Relaxed structures from a DFT study of the gas-phase oxidative addition Ir(acac)(CO) + SiH2Cl2 → IrH(SiHCl2)(acac)(CO); acac: acetylacetonate

They can include metastable forms and fragments. Learned potentials proposed many of the starting structures.

A free molecule (6 C, 2 Cl, 9 H, 1 Ir, 3 O and 1 Si atoms, singlet), relaxed in ωB97X-D3(BJ):
22
pbc="F F F"
Ir 0.29 1.423 -1.024
C -0.915 -2.769 -1.393
H 0.049 -3.129 -1.784
H -1.326 -3.508 -0.693
H -1.594 -2.657 -2.252
C -0.706 -1.421 -0.755
O -0.26 -0.522 -1.542
C -1.001 -1.24 0.608
H -1.355 -2.107 1.164
C -0.92 -0.025 1.298
C -1.317 0.046 2.749
H -1.694 -0.912 3.128
H -0.439 0.353 3.339
H -2.085 0.824 2.875
O -0.535 1.095 0.806
C 1.002 1.805 -2.686
O 1.426 2.04 -3.72
Cl 3.148 0.137 0.407
Si 2.233 1.94 -0.012
H 2.094 2.619 1.289
Cl 3.563 3.041 -1.119
H 0.343 2.967 -0.684

The reactants' complex (6 C, 2 Cl, 9 H, 1 Ir, 3 O and 1 Si atoms, singlet), relaxed in ωB97X-D3(BJ):
22
pbc="F F F"
Ir 0.5 0.999 -1.476
C 0.699 -1.362 2.153
H 1.683 -1.82 1.971
H 0.854 -0.53 2.857
H 0.027 -2.102 2.606
C 0.16 -0.818 0.854
O 0.915 0.041 0.278
C -1.075 -1.256 0.367
H -1.608 -2 0.958
C -1.698 -0.819 -0.821
C -3.04 -1.389 -1.207
H -2.959 -1.858 -2.2
H -3.768 -0.568 -1.292
H -3.405 -2.128 -0.483
O -1.247 0.04 -1.643
C 0.177 1.926 -3.014
O -0.023 2.523 -3.98
Cl 2.615 2.007 -1.149
Si 2.677 2.311 0.918
H 3.453 3.558 1.054
H 1.314 2.411 1.443
Cl 3.749 0.834 1.807
